Relaxed structures from a DFT study of the reaction Hf-N-H* + Ti(NMe2)4 → Hf-N-Ti(NMe2)3* + HNMe2 (next cycle's ligand exchange; following N-H* + HfCl4 → N-HfCl3* + HCl and then N-HfCl3* + NH3 → N-HfCl2(NH2)* + HCl and then N-HfCl2(NH2)* + NH3 → N-HfCl(NH2)2* + HCl and then N-HfCl(NH2)2* + NH3 → N-Hf(NH2)3* + HCl; the grafted Hf is bonded to one N and two NH2 of the surface) on β-Si3N4(0001) with 6.0 NH2 and 6.0 NH per nm²

They can include metastable forms and reference structures, such as a clean host or a free molecule. Learned potentials proposed many of the starting structures, and made any amorphous part.

A slab (C6H67HfN75Si45Ti), relaxed in r2SCAN+rVV10 with the first 60 atoms held:
195
Lattice="13.1581 0 0 -6.5791 11.3953 0 0 0 30" pbc="T T F"
H 10.907 0.976 6
H 6.859 1.361 6
H 1.971 1.461 6
H 4.328 4.775 6
H 0.28 5.159 6
H 8.55 5.26 6
H -2.251 8.573 6
H 6.859 8.958 6
H 1.971 9.058 6
H 4.546 1.866 6.36
H -0.657 2.727 6.36
H 9.268 3.005 6.359
H -2.033 5.664 6.36
H 5.922 6.525 6.36
H 2.69 6.803 6.359
H 4.546 9.463 6.36
H -0.657 10.323 6.36
H -3.89 10.602 6.359
N 8.772 0 7.197
Si 10.487 0.212 7.197
Si 7.731 1.378 7.197
Si 1.52 2.207 7.197
N -0.203 2.392 7.197
N 4.609 2.426 7.197
N 8.752 2.779 7.197
N 2.193 3.798 7.197
Si 3.908 4.011 7.197
Si 1.152 5.177 7.197
Si 8.099 6.006 7.197
N -1.97 6.225 7.197
N 6.376 6.19 7.197
N 2.173 6.577 7.197
N -4.386 7.597 7.197
Si -2.672 7.809 7.197
Si 7.731 8.975 7.197
Si 1.52 9.804 7.197
N -0.203 9.989 7.197
N 4.609 10.023 7.197
N -4.406 10.375 7.197
N 4.386 0 8.649
N 10.985 1.02 8.649
N 1.97 1.372 8.649
N 6.782 1.406 8.649
Si 5.059 1.591 8.649
Si -1.152 2.42 8.649
Si 9.251 3.586 8.649
N -2.193 3.798 8.649
N 4.406 4.818 8.649
N 0.203 5.205 8.649
N 8.549 5.171 8.649
Si -1.52 5.39 8.649
Si 5.427 6.218 8.649
Si 2.672 7.384 8.649
N 4.386 7.597 8.649
N -2.173 8.617 8.649
N 1.97 8.969 8.649
N 6.782 9.003 8.649
Si 5.059 9.188 8.649
Si -1.152 10.017 8.649
Si -3.908 11.183 8.649
N 8.774 0.004 10.11
Si 10.493 0.202 10.096
Si 7.738 1.387 10.096
Si 1.509 2.213 10.104
N -0.217 2.406 10.094
N 4.618 2.413 10.1
N 8.758 2.792 10.101
N 2.193 3.802 10.124
Si 3.913 3.998 10.102
Si 1.156 5.188 10.105
Si 8.084 6.004 10.1
N -1.957 6.218 10.103
N 6.359 6.182 10.096
N 2.182 6.586 10.095
N -4.383 7.59 10.114
Si -2.666 7.804 10.096
Si 7.739 8.975 10.094
Si 1.506 9.808 10.092
N -0.219 9.99 10.104
N 4.618 10.011 10.093
N -4.404 10.386 10.099
N 11.009 1.01 11.541
N -2.201 8.633 11.542
N 2.001 8.982 11.527
N 6.785 8.959 11.531
Si 5.077 9.164 11.537
N 4.38 0.003 11.644
N 1.959 1.394 11.567
N 6.789 1.397 11.552
Si 5.068 1.581 11.561
Si -1.166 2.427 11.552
Si 9.234 3.6 11.569
N 4.415 4.788 11.56
N 0.216 5.22 11.564
N 8.526 5.172 11.557
Si -1.502 5.405 11.577
Si 5.416 6.194 11.559
Si 2.667 7.398 11.554
Si -1.139 10.013 11.601
Si -3.915 11.204 11.553
N -2.203 3.815 11.67
N 4.385 7.583 11.653
N -0.177 2.426 12.946
N 4.627 10.053 12.929
N -4.479 10.354 12.928
Si 10.512 0.219 12.993
Si 7.75 1.305 12.982
Si 1.516 2.239 13.021
N 4.579 2.446 12.969
N 8.72 2.72 12.955
Si 3.901 4.028 13.03
Si 1.147 5.18 13.031
Si 8.107 6.005 13.014
N 6.41 6.192 12.95
N -1.99 6.3 12.967
N 2.15 6.562 12.952
Si -2.712 7.841 12.975
Si 7.696 8.962 13.003
Si 1.511 9.82 12.957
N -0.165 9.975 12.979
N 8.746 7.6 13.127
N 2.247 11.375 13.066
N 2.198 3.81 13.151
H 9.483 2.67 13.63
H -0.51 3.119 13.618
H 6.057 6.852 13.64
H 4.238 1.8 13.679
H -2.376 5.667 13.668
H 2.892 6.526 13.651
H 4.355 9.419 13.671
H -4.461 10.979 13.734
H -3.02 9.608 14.275
N 10.889 1.104 14.426
N 4.294 4.95 14.433
N 0.167 5.082 14.449
N 8.696 5.203 14.426
N -2.347 8.845 14.388
N 6.855 1.074 14.474
N 1.908 1.377 14.476
H 6.004 1.621 14.54
N 6.747 8.91 14.45
N 1.811 9.187 14.547
H 11.835 1.404 14.599
H 8.38 4.256 14.573
H 5.269 5.143 14.606
H -0.344 5.92 14.695
H 6.169 9.711 14.66
H 1.591 8.223 14.762
H 1.122 0.922 14.921
H 2.587 9.519 15.1
Hf -0.55 10.117 15.123
H 2.451 1.838 15.206
H -2.653 8.374 15.235
H 3.56 0.132 15.288
H 10.418 0.817 15.273
H 7.429 1.363 15.261
H 3.835 4.632 15.278
H 0.682 4.749 15.256
H 8.617 5.74 15.279
H 7.266 8.62 15.268
H 5.929 3.338 15.742
N -2.118 11.318 15.709
H -1.089 7.517 16.237
N -0.444 8.296 16.205
H 7.542 3.374 16.49
C 6.453 3.407 16.696
H 0.247 8.129 16.927
H 2.232 3.748 17.03
N 0.256 10.944 16.969
H 7.565 0.244 17.07
H 1.083 1.605 17.095
H 6.258 4.417 17.104
H 2.027 0.119 17.362
Ti 4.867 0.827 17.365
N 3.167 1.883 17.406
N 6.044 2.375 17.603
H 3.934 3.822 17.561
C 1.933 1.169 17.651
C 2.994 3.284 17.689
H 0.356 10.315 17.758
H -1.611 9.288 18.231
H 1.647 1.198 18.715
H 2.645 3.466 18.721
H 7.816 2.471 18.757
C 6.719 2.514 18.874
N -2.006 11.206 18.984
C -1.929 9.778 19.154
H 6.49 3.478 19.357
H -2.905 9.352 19.444
H 6.433 1.715 19.56
H 3.978 1.54 20.015
H -1.219 9.5 19.953
C 4.101 0.467 20.18
H 3.132 0.064 20.513
H 4.804 0.336 21.02

A slab (C6H67HfN75Si45Ti), relaxed in r2SCAN+rVV10 with the first 60 atoms held:
195
Lattice="13.1581 0 0 -6.5791 11.3953 0 0 0 30" pbc="T T F"
H 10.907 0.976 6
H 6.859 1.361 6
H 1.971 1.461 6
H 4.328 4.775 6
H 0.28 5.159 6
H 8.55 5.26 6
H -2.251 8.573 6
H 6.859 8.958 6
H 1.971 9.058 6
H 4.546 1.866 6.36
H -0.657 2.727 6.36
H 9.268 3.005 6.359
H -2.033 5.664 6.36
H 5.922 6.525 6.36
H 2.69 6.803 6.359
H 4.546 9.463 6.36
H -0.657 10.323 6.36
H -3.89 10.602 6.359
N 8.772 0 7.197
Si 10.487 0.212 7.197
Si 7.731 1.378 7.197
Si 1.52 2.207 7.197
N -0.203 2.392 7.197
N 4.609 2.426 7.197
N 8.752 2.779 7.197
N 2.193 3.798 7.197
Si 3.908 4.011 7.197
Si 1.152 5.177 7.197
Si 8.099 6.006 7.197
N -1.97 6.225 7.197
N 6.376 6.19 7.197
N 2.173 6.577 7.197
N -4.386 7.597 7.197
Si -2.672 7.809 7.197
Si 7.731 8.975 7.197
Si 1.52 9.804 7.197
N -0.203 9.989 7.197
N 4.609 10.023 7.197
N -4.406 10.375 7.197
N 4.386 0 8.649
N 10.985 1.02 8.649
N 1.97 1.372 8.649
N 6.782 1.406 8.649
Si 5.059 1.591 8.649
Si -1.152 2.42 8.649
Si 9.251 3.586 8.649
N -2.193 3.798 8.649
N 4.406 4.818 8.649
N 0.203 5.205 8.649
N 8.549 5.171 8.649
Si -1.52 5.39 8.649
Si 5.427 6.218 8.649
Si 2.672 7.384 8.649
N 4.386 7.597 8.649
N -2.173 8.617 8.649
N 1.97 8.969 8.649
N 6.782 9.003 8.649
Si 5.059 9.188 8.649
Si -1.152 10.017 8.649
Si -3.908 11.183 8.649
N 8.77 -0.001 10.115
Si 10.487 0.203 10.098
Si 7.737 1.388 10.104
Si 1.507 2.204 10.105
N -0.218 2.388 10.097
N 4.618 2.414 10.098
N 8.764 2.788 10.091
N 2.188 3.795 10.122
Si 3.907 3.995 10.097
Si 1.158 5.186 10.103
Si 8.084 6.007 10.098
N -1.956 6.221 10.099
N 6.358 6.186 10.096
N 2.181 6.588 10.095
N -4.386 7.595 10.117
Si -2.667 7.806 10.099
Si 7.736 8.982 10.096
Si 1.5 9.807 10.089
N -0.226 9.981 10.119
N 4.613 10.012 10.091
N -4.398 10.384 10.1
Si 9.26 3.605 11.543
N 4.389 4.803 11.548
N 8.528 5.169 11.547
N 1.993 8.983 11.529
N 6.778 8.984 11.537
Si 5.066 9.179 11.542
N 4.393 0.003 11.645
N 10.982 1.006 11.552
N 1.96 1.38 11.563
N 6.801 1.41 11.559
Si 5.082 1.584 11.558
Si -1.164 2.406 11.557
N -2.181 3.808 11.645
N 0.223 5.225 11.562
Si -1.494 5.395 11.561
Si 5.406 6.196 11.551
Si 2.667 7.398 11.553
N -2.207 8.621 11.564
Si -1.15 10.005 11.622
Si -3.9 11.198 11.556
N 4.383 7.591 11.656
N -0.165 2.399 12.948
N 4.563 2.464 12.93
N 8.773 2.747 12.924
N 6.392 6.17 12.944
N -2.003 6.275 12.942
Si 1.508 9.841 12.944
N 4.574 10.068 12.922
N -4.429 10.313 12.925
Si 10.459 0.236 13.015
Si 7.727 1.403 13.038
Si 1.534 2.221 13.02
Si 3.892 4.026 13.015
Si 1.137 5.173 13.037
Si 8.088 5.975 13.011
N 2.167 6.549 12.96
Si -2.753 7.797 12.968
Si 7.695 8.959 13.002
N -0.181 9.927 13.024
N 8.753 0.011 13.129
N 8.709 7.576 13.112
N 2.19 3.806 13.157
H 9.515 2.72 13.62
H -0.513 3.074 13.629
H 2.959 6.432 13.597
H 6.041 6.823 13.64
H 4.433 1.855 13.73
H -2.303 5.644 13.681
H 4.393 9.444 13.698
H -4.254 10.856 13.765
N 10.864 1.083 14.45
N 4.301 4.934 14.429
N 8.657 5.194 14.442
H 1.861 8.024 14.409
N 6.739 8.934 14.446
N 1.983 1.357 14.462
N 6.913 1.626 14.526
N 0.165 5.085 14.457
N -2.358 8.543 14.531
N 1.809 9.039 14.484
H 6.524 2.559 14.59
H 8.399 4.229 14.593
H 5.279 5.098 14.619
H 11.8 1.376 14.671
H 6.2 9.759 14.666
H 6.18 0.983 14.839
H -0.255 5.943 14.808
H -3.084 9.211 14.769
H 1.26 0.79 14.883
H 2.54 9.4 15.082
Hf -0.439 9.61 15.137
H 10.254 1.014 15.249
H 2.447 1.872 15.199
H 0.656 4.637 15.221
H -2.422 7.785 15.208
H -2.675 11.335 15.224
H 3.813 4.644 15.266
H 8.531 5.733 15.289
H 7.234 8.61 15.267
N -1.781 11.08 15.636
N -0.281 7.804 16.215
H 4.683 2.68 16.337
H 7.545 0.257 16.36
H -4.201 10.443 16.359
H 0.631 7.524 16.56
H 6.176 3.551 16.731
N 0.522 10.801 16.701
H -0.944 7.5 16.921
H 1.213 0.224 17.018
C 5.312 3.019 17.166
H 1.165 10.34 17.333
C -4.499 10.976 17.266
Ti 5.135 0.121 17.532
H 4.734 3.759 17.748
N 3.174 0.338 17.804
N 5.714 1.901 17.974
H -4.892 10.224 17.976
H 1.869 1.714 18.745
H 7.529 2.716 18.692
C 2.731 1.065 18.976
N -1.204 10.225 18.994
C 6.583 2.28 19.057
H -1.997 8.261 19.117
H -3.193 9.572 19.06
H 0.445 8.886 19.151
H 3.535 1.688 19.368
C -2.213 9.295 19.443
H 0.837 10.608 19.355
C 0.076 9.85 19.548
H 6.828 1.415 19.676
H 6.113 3.033 19.71
H 2.406 0.388 19.785
H -2.271 9.264 20.543
H 0.006 9.736 20.64

A slab (C6H67HfN75Si45Ti), relaxed in r2SCAN+rVV10 with the first 60 atoms held:
195
Lattice="13.1581 0 0 -6.5791 11.3953 0 0 0 30" pbc="T T F"
H 10.907 0.976 6
H 6.859 1.361 6
H 1.971 1.461 6
H 4.328 4.775 6
H 0.28 5.159 6
H 8.55 5.26 6
H -2.251 8.573 6
H 6.859 8.958 6
H 1.971 9.058 6
H 4.546 1.866 6.36
H -0.657 2.727 6.36
H 9.268 3.005 6.359
H -2.033 5.664 6.36
H 5.922 6.525 6.36
H 2.69 6.803 6.359
H 4.546 9.463 6.36
H -0.657 10.323 6.36
H -3.89 10.602 6.359
N 8.772 0 7.197
Si 10.487 0.212 7.197
Si 7.731 1.378 7.197
Si 1.52 2.207 7.197
N -0.203 2.392 7.197
N 4.609 2.426 7.197
N 8.752 2.779 7.197
N 2.193 3.798 7.197
Si 3.908 4.011 7.197
Si 1.152 5.177 7.197
Si 8.099 6.006 7.197
N -1.97 6.225 7.197
N 6.376 6.19 7.197
N 2.173 6.577 7.197
N -4.386 7.597 7.197
Si -2.672 7.809 7.197
Si 7.731 8.975 7.197
Si 1.52 9.804 7.197
N -0.203 9.989 7.197
N 4.609 10.023 7.197
N -4.406 10.375 7.197
N 4.386 0 8.649
N 10.985 1.02 8.649
N 1.97 1.372 8.649
N 6.782 1.406 8.649
Si 5.059 1.591 8.649
Si -1.152 2.42 8.649
Si 9.251 3.586 8.649
N -2.193 3.798 8.649
N 4.406 4.818 8.649
N 0.203 5.205 8.649
N 8.549 5.171 8.649
Si -1.52 5.39 8.649
Si 5.427 6.218 8.649
Si 2.672 7.384 8.649
N 4.386 7.597 8.649
N -2.173 8.617 8.649
N 1.97 8.969 8.649
N 6.782 9.003 8.649
Si 5.059 9.188 8.649
Si -1.152 10.017 8.649
Si -3.908 11.183 8.649
N 8.77 -0.001 10.115
Si 10.487 0.203 10.098
Si 7.737 1.388 10.104
Si 1.507 2.204 10.105
N -0.218 2.388 10.097
N 4.618 2.414 10.098
N 8.764 2.788 10.091
N 2.188 3.795 10.122
Si 3.907 3.995 10.097
Si 1.158 5.186 10.103
Si 8.084 6.007 10.098
N -1.957 6.221 10.099
N 6.358 6.186 10.096
N 2.181 6.588 10.095
N -4.386 7.595 10.117
Si -2.667 7.806 10.099
Si 7.736 8.982 10.096
Si 1.5 9.807 10.089
N -0.226 9.981 10.119
N 4.613 10.012 10.091
N -4.398 10.384 10.1
Si 9.26 3.605 11.543
N 4.389 4.804 11.548
N 8.528 5.168 11.547
N 1.993 8.983 11.529
N 6.778 8.984 11.537
Si 5.066 9.179 11.542
N 4.393 0.003 11.645
N 10.982 1.006 11.552
N 1.96 1.381 11.563
N 6.801 1.41 11.559
Si 5.082 1.584 11.558
Si -1.163 2.406 11.557
N -2.181 3.807 11.645
N 0.222 5.225 11.562
Si -1.494 5.395 11.561
Si 5.406 6.196 11.551
Si 2.667 7.398 11.553
N -2.207 8.621 11.564
Si -1.15 10.005 11.622
Si -3.901 11.198 11.556
N 4.383 7.591 11.656
N -0.165 2.398 12.948
N 4.563 2.464 12.93
N 8.773 2.747 12.925
N 6.393 6.17 12.944
N -2.003 6.275 12.941
Si 1.508 9.841 12.944
N 4.573 10.068 12.922
N -4.429 10.313 12.925
Si 10.459 0.236 13.016
Si 7.727 1.403 13.038
Si 1.534 2.221 13.02
Si 3.891 4.026 13.015
Si 1.136 5.173 13.037
Si 8.088 5.975 13.011
N 2.167 6.549 12.961
Si -2.753 7.797 12.968
Si 7.695 8.959 13.002
N -0.181 9.928 13.024
N 8.753 0.011 13.129
N 8.709 7.575 13.113
N 2.19 3.807 13.158
H 9.514 2.72 13.62
H -0.513 3.074 13.629
H 2.958 6.433 13.598
H 6.041 6.822 13.641
H 4.434 1.856 13.731
H -2.305 5.643 13.679
H 4.391 9.444 13.698
H -4.254 10.856 13.765
N 4.3 4.934 14.43
N 8.659 5.191 14.44
H 1.859 8.024 14.409
N 6.739 8.933 14.446
N 10.865 1.084 14.45
N 1.984 1.357 14.462
N 6.913 1.626 14.525
N 0.163 5.085 14.456
N -2.359 8.545 14.53
N 1.808 9.039 14.485
H 6.522 2.558 14.59
H 8.398 4.227 14.591
H 5.278 5.098 14.62
H 11.801 1.374 14.671
H 6.199 9.757 14.667
H 6.18 0.982 14.839
H -0.261 5.942 14.805
H -3.085 9.214 14.766
H 1.26 0.791 14.884
H 2.538 9.399 15.084
Hf -0.44 9.61 15.137
H 10.256 1.01 15.25
H 2.447 1.874 15.198
H 0.654 4.639 15.222
H -2.425 7.789 15.209
H -2.675 11.336 15.226
H 3.812 4.644 15.266
H 8.542 5.73 15.288
H 7.233 8.607 15.266
N -1.782 11.08 15.637
N -0.282 7.805 16.215
H 7.546 0.256 16.36
H 4.663 2.687 16.354
H -4.206 10.453 16.362
H 0.629 7.525 16.561
H 6.17 3.547 16.717
N 0.523 10.8 16.701
H -0.947 7.501 16.921
H 1.213 0.238 17.023
C 5.311 3.021 17.169
H 1.165 10.339 17.332
C -4.501 10.987 17.269
Ti 5.135 0.121 17.532
N 3.176 0.344 17.806
H 4.751 3.766 17.763
N 5.721 1.9 17.969
H -4.896 10.236 17.979
H 7.559 2.699 18.643
H 1.876 1.723 18.753
C 2.737 1.071 18.981
C 6.619 2.273 19.031
N -1.206 10.219 18.99
H -2.008 8.258 19.109
H 0.436 8.872 19.142
H -3.198 9.575 19.055
H 3.544 1.691 19.371
C -2.219 9.293 19.437
H 0.837 10.59 19.353
C 0.072 9.835 19.543
H 6.868 1.407 19.646
H 6.171 3.031 19.693
H 2.412 0.393 19.789
H -2.277 9.259 20.537
H 0.002 9.717 20.635

A slab (C6H67HfN75Si45Ti), relaxed in r2SCAN+rVV10 with the first 60 atoms held:
195
Lattice="13.1581 0 0 -6.5791 11.3953 0 0 0 30" pbc="T T F"
H 10.907 0.976 6
H 6.859 1.361 6
H 1.971 1.461 6
H 4.328 4.775 6
H 0.28 5.159 6
H 8.55 5.26 6
H -2.251 8.573 6
H 6.859 8.958 6
H 1.971 9.058 6
H 4.546 1.866 6.36
H -0.657 2.727 6.36
H 9.268 3.005 6.359
H -2.033 5.664 6.36
H 5.922 6.525 6.36
H 2.69 6.803 6.359
H 4.546 9.463 6.36
H -0.657 10.323 6.36
H -3.89 10.602 6.359
N 8.772 0 7.197
Si 10.487 0.212 7.197
Si 7.731 1.378 7.197
Si 1.52 2.207 7.197
N -0.203 2.392 7.197
N 4.609 2.426 7.197
N 8.752 2.779 7.197
N 2.193 3.798 7.197
Si 3.908 4.011 7.197
Si 1.152 5.177 7.197
Si 8.099 6.006 7.197
N -1.97 6.225 7.197
N 6.376 6.19 7.197
N 2.173 6.577 7.197
N -4.386 7.597 7.197
Si -2.672 7.809 7.197
Si 7.731 8.975 7.197
Si 1.52 9.804 7.197
N -0.203 9.989 7.197
N 4.609 10.023 7.197
N -4.406 10.375 7.197
N 4.386 0 8.649
N 10.985 1.02 8.649
N 1.97 1.372 8.649
N 6.782 1.406 8.649
Si 5.059 1.591 8.649
Si -1.152 2.42 8.649
Si 9.251 3.586 8.649
N -2.193 3.798 8.649
N 4.406 4.818 8.649
N 0.203 5.205 8.649
N 8.549 5.171 8.649
Si -1.52 5.39 8.649
Si 5.427 6.218 8.649
Si 2.672 7.384 8.649
N 4.386 7.597 8.649
N -2.173 8.617 8.649
N 1.97 8.969 8.649
N 6.782 9.003 8.649
Si 5.059 9.188 8.649
Si -1.152 10.017 8.649
Si -3.908 11.183 8.649
N 8.773 0.002 10.114
Si 10.492 0.2 10.097
Si 7.737 1.386 10.094
Si 1.506 2.211 10.1
N -0.219 2.402 10.093
N 4.617 2.413 10.099
N 8.756 2.791 10.099
N 2.193 3.799 10.124
Si 3.912 3.998 10.1
Si 1.157 5.187 10.104
Si 8.086 6.004 10.102
N -1.959 6.215 10.099
N 6.36 6.186 10.096
N 2.183 6.585 10.095
N -4.382 7.592 10.123
Si -2.662 7.804 10.1
Si 7.743 8.98 10.096
Si 1.503 9.806 10.093
N -0.222 9.99 10.109
N 4.619 10.01 10.095
N -4.403 10.389 10.096
N 11.002 1.005 11.544
N 6.787 1.399 11.549
N 1.996 8.98 11.53
N 6.797 8.994 11.545
Si 5.082 9.17 11.543
N 1.95 1.384 11.556
Si 5.066 1.584 11.561
Si -1.166 2.419 11.551
Si 9.234 3.597 11.568
N 4.411 4.793 11.556
N 0.215 5.213 11.56
N 8.524 5.169 11.559
Si -1.503 5.393 11.564
Si 5.417 6.196 11.558
Si 2.669 7.397 11.554
N -2.19 8.622 11.55
Si -1.141 10.01 11.612
Si -3.913 11.204 11.552
N 4.38 0.004 11.657
N 10.954 3.804 11.662
N 4.39 7.587 11.655
N -0.174 2.419 12.94
N 6.414 6.195 12.947
N -1.995 6.282 12.942
N 2.151 6.554 12.949
N 4.622 10.054 12.933
N -4.433 10.324 12.927
Si 10.51 0.219 13.001
Si 7.747 1.304 12.977
Si 1.52 2.22 13.017
N 4.573 2.448 12.968
N 8.721 2.715 12.955
Si 3.892 4.03 13.022
Si 1.141 5.173 13.03
Si 8.109 5.996 13.022
Si -2.713 7.828 12.982
Si 7.71 8.956 13.011
Si 1.511 9.817 12.962
N -0.165 9.986 12.994
N 8.748 7.591 13.148
N 2.24 11.375 13.09
N 2.191 3.801 13.161
H 4.111 1.809 13.617
H 9.485 2.667 13.629
H -0.515 3.093 13.625
H 2.901 6.502 13.639
H 6.058 6.852 13.637
H -2.345 5.654 13.663
H 4.385 9.422 13.687
H -3.832 10.513 13.72
N 6.796 1.112 14.446
N 10.898 1.104 14.432
N 2.023 1.385 14.437
H 5.953 1.68 14.42
N 4.287 4.968 14.418
N 8.689 5.187 14.43
N 0.169 5.083 14.456
N -2.23 8.641 14.464
N 6.75 8.902 14.454
N 1.806 9.155 14.544
H 11.859 1.355 14.61
H 8.367 4.245 14.594
H 5.264 5.149 14.593
H 1.51 0.555 14.696
H -0.334 5.915 14.737
H 1.622 8.17 14.69
H 6.205 9.72 14.684
H -1.627 7.988 14.985
H -3.024 8.845 15.061
H 2.599 9.461 15.088
Hf -0.54 10.216 15.137
H 7.333 1.448 15.24
H 10.421 0.813 15.274
H 2.256 1.927 15.262
H 0.677 4.716 15.251
H 3.824 4.657 15.262
H 8.675 5.734 15.28
H 7.243 8.559 15.267
H 3.579 0.184 15.351
H 5.622 3.225 15.809
N -2.143 11.257 15.792
N -0.334 8.373 16.274
H 7.247 3.465 16.488
C 6.169 3.408 16.735
H 0.536 8.203 16.766
H -1.066 8.07 16.909
N 0.315 11.082 16.949
H 7.515 0.482 17.046
H 1.061 1.213 17.067
H 5.889 4.419 17.086
H 2.011 3.465 17.192
H -4.465 11.212 17.388
Ti 4.845 0.775 17.477
N 3.079 1.672 17.567
C 1.898 0.846 17.688
N 5.885 2.404 17.717
H 0.57 10.439 17.687
H 3.667 3.659 17.825
C 2.77 3.042 17.881
H -1.047 9.349 18.539
H 1.523 0.82 18.724
H 7.652 2.741 18.833
H 2.345 3.156 18.894
C 6.557 2.688 18.964
N -1.841 11.19 19.144
H 6.243 3.659 19.382
C -1.492 9.819 19.415
H 6.349 1.915 19.703
H -2.374 9.223 19.706
H 3.843 1.441 20.092
H -0.774 9.741 20.248
C 4.117 0.405 20.298
H -3.374 11.264 20.607
H 4.797 0.399 21.165

A slab (C6H67HfN75Si45Ti), relaxed in r2SCAN+rVV10 with the first 60 atoms held:
195
Lattice="13.1581 0 0 -6.5791 11.3953 0 0 0 30" pbc="T T F"
H 10.907 0.976 6
H 6.859 1.361 6
H 1.971 1.461 6
H 4.328 4.775 6
H 0.28 5.159 6
H 8.55 5.26 6
H -2.251 8.573 6
H 6.859 8.958 6
H 1.971 9.058 6
H 4.546 1.866 6.36
H -0.657 2.727 6.36
H 9.268 3.005 6.359
H -2.033 5.664 6.36
H 5.922 6.525 6.36
H 2.69 6.803 6.359
H 4.546 9.463 6.36
H -0.657 10.323 6.36
H -3.89 10.602 6.359
N 8.772 0 7.197
Si 10.487 0.212 7.197
Si 7.731 1.378 7.197
Si 1.52 2.207 7.197
N -0.203 2.392 7.197
N 4.609 2.426 7.197
N 8.752 2.779 7.197
N 2.193 3.798 7.197
Si 3.908 4.011 7.197
Si 1.152 5.177 7.197
Si 8.099 6.006 7.197
N -1.97 6.225 7.197
N 6.376 6.19 7.197
N 2.173 6.577 7.197
N -4.386 7.597 7.197
Si -2.672 7.809 7.197
Si 7.731 8.975 7.197
Si 1.52 9.804 7.197
N -0.203 9.989 7.197
N 4.609 10.023 7.197
N -4.406 10.375 7.197
N 4.386 0 8.649
N 10.985 1.02 8.649
N 1.97 1.372 8.649
N 6.782 1.406 8.649
Si 5.059 1.591 8.649
Si -1.152 2.42 8.649
Si 9.251 3.586 8.649
N -2.193 3.798 8.649
N 4.406 4.818 8.649
N 0.203 5.205 8.649
N 8.549 5.171 8.649
Si -1.52 5.39 8.649
Si 5.427 6.218 8.649
Si 2.672 7.384 8.649
N 4.386 7.597 8.649
N -2.173 8.617 8.649
N 1.97 8.969 8.649
N 6.782 9.003 8.649
Si 5.059 9.188 8.649
Si -1.152 10.017 8.649
Si -3.908 11.183 8.649
N 8.771 0.001 10.118
Si 10.488 0.206 10.099
Si 7.735 1.388 10.106
Si 1.513 2.204 10.105
N -0.214 2.387 10.1
N 4.608 2.411 10.099
N 8.765 2.788 10.091
N 2.186 3.798 10.122
Si 3.907 3.998 10.097
Si 1.157 5.189 10.1
Si 8.083 6.008 10.095
N -1.961 6.218 10.1
N 6.357 6.186 10.094
N 2.178 6.591 10.096
N 8.772 7.595 10.117
Si -2.668 7.806 10.098
Si 7.733 8.98 10.094
Si 1.502 9.807 10.09
N -0.222 9.978 10.121
N 4.612 10.014 10.09
N -4.398 10.38 10.097
Si 9.263 3.604 11.541
N 4.382 4.814 11.546
N 8.531 5.169 11.541
Si 5.401 6.202 11.547
N 1.989 8.986 11.532
N 6.771 8.966 11.53
Si 5.063 9.179 11.54
N 10.987 1.01 11.552
N 1.988 1.38 11.559
N 6.794 1.41 11.561
Si 5.07 1.572 11.557
Si -1.149 2.403 11.568
N 0.215 5.237 11.557
Si -1.502 5.398 11.564
Si 2.661 7.401 11.557
N -2.2 8.616 11.56
Si -1.134 9.996 11.638
Si -3.894 11.183 11.557
N -2.18 11.38 11.632
N -2.175 3.805 11.657
N 4.377 7.594 11.658
N 4.562 2.446 12.934
N 8.769 2.747 12.92
N 6.391 6.184 12.939
N 4.576 10.073 12.92
N -4.449 10.329 12.935
Si 10.457 0.239 13.011
Si 7.72 1.402 13.031
Si 1.563 2.217 13.014
N -0.141 2.39 12.961
Si 3.911 4.013 13.013
Si 1.144 5.157 13.015
Si 8.085 5.987 12.995
N -2.03 6.264 12.962
N 2.167 6.542 12.968
Si -2.741 7.813 12.974
Si 7.694 8.961 12.993
Si 1.506 9.847 12.951
N 8.753 0.02 13.127
N 2.206 3.812 13.137
N 8.72 7.581 13.12
N -0.18 9.915 13.056
H 9.523 2.694 13.603
H -0.459 3.11 13.614
H -2.5 5.625 13.606
H 2.971 6.407 13.586
H 6.051 6.855 13.624
H 4.38 9.444 13.688
H -4.584 11.004 13.703
H 4.981 2.028 13.766
H -2.939 9.59 14.298
N 10.858 1.106 14.44
N 1.964 1.3 14.446
N 4.34 4.898 14.434
N 0.108 5.013 14.383
N 8.664 5.18 14.408
H 1.95 8.02 14.364
N -2.361 8.751 14.423
N 6.726 8.925 14.432
N 6.792 1.54 14.468
H 8.417 4.208 14.522
H -0.633 5.692 14.488
N 1.866 9.029 14.46
H 11.808 1.368 14.647
H 5.315 5.107 14.588
H 6.2 9.762 14.642
H 2.919 1.371 14.777
H 6.68 2.48 14.825
H 2.6 9.39 15.052
H 7.054 0.89 15.223
H 1.332 1.455 15.22
H -2.744 8.259 15.228
H 7.245 8.627 15.247
Hf -0.365 9.546 15.228
H 10.282 0.965 15.256
H 3.882 4.586 15.279
H 0.53 4.808 15.278
H 8.552 5.696 15.268
H 0.341 7.039 15.52
N -0.18 7.685 16.118
H -2.835 10.505 16.241
H -2.546 5.962 16.289
N -1.829 10.58 16.317
N 0.847 10.829 16.415
H 2.116 4.444 16.635
H 1.831 10.668 16.585
H -3.824 7.028 16.922
H -0.004 3.183 16.999
H -1.637 11.301 17.001
C -3.104 6.229 17.19
H 0.495 11.317 17.23
H 2.27 6.061 17.352
C 1.861 5.058 17.518
H 9.458 5.349 17.481
N 0.434 5.114 17.739
Ti -0.356 6.864 17.828
C -0.155 3.807 17.898
H -1.227 3.896 18.07
N -2.215 6.643 18.243
H 2.395 4.617 18.374
H -0.64 9.535 18.649
H 0.286 3.26 18.745
H -3.625 7.832 19.272
N 0.389 7.826 19.299
C -2.922 7.003 19.448
C 0.048 9.224 19.441
H 0.937 9.871 19.38
H -3.511 6.158 19.835
H 1.511 6.304 20.192
H -2.218 7.31 20.221
C 1.291 7.364 20.324
H 2.242 7.918 20.311
H -0.437 9.416 20.41
H 0.857 7.495 21.328
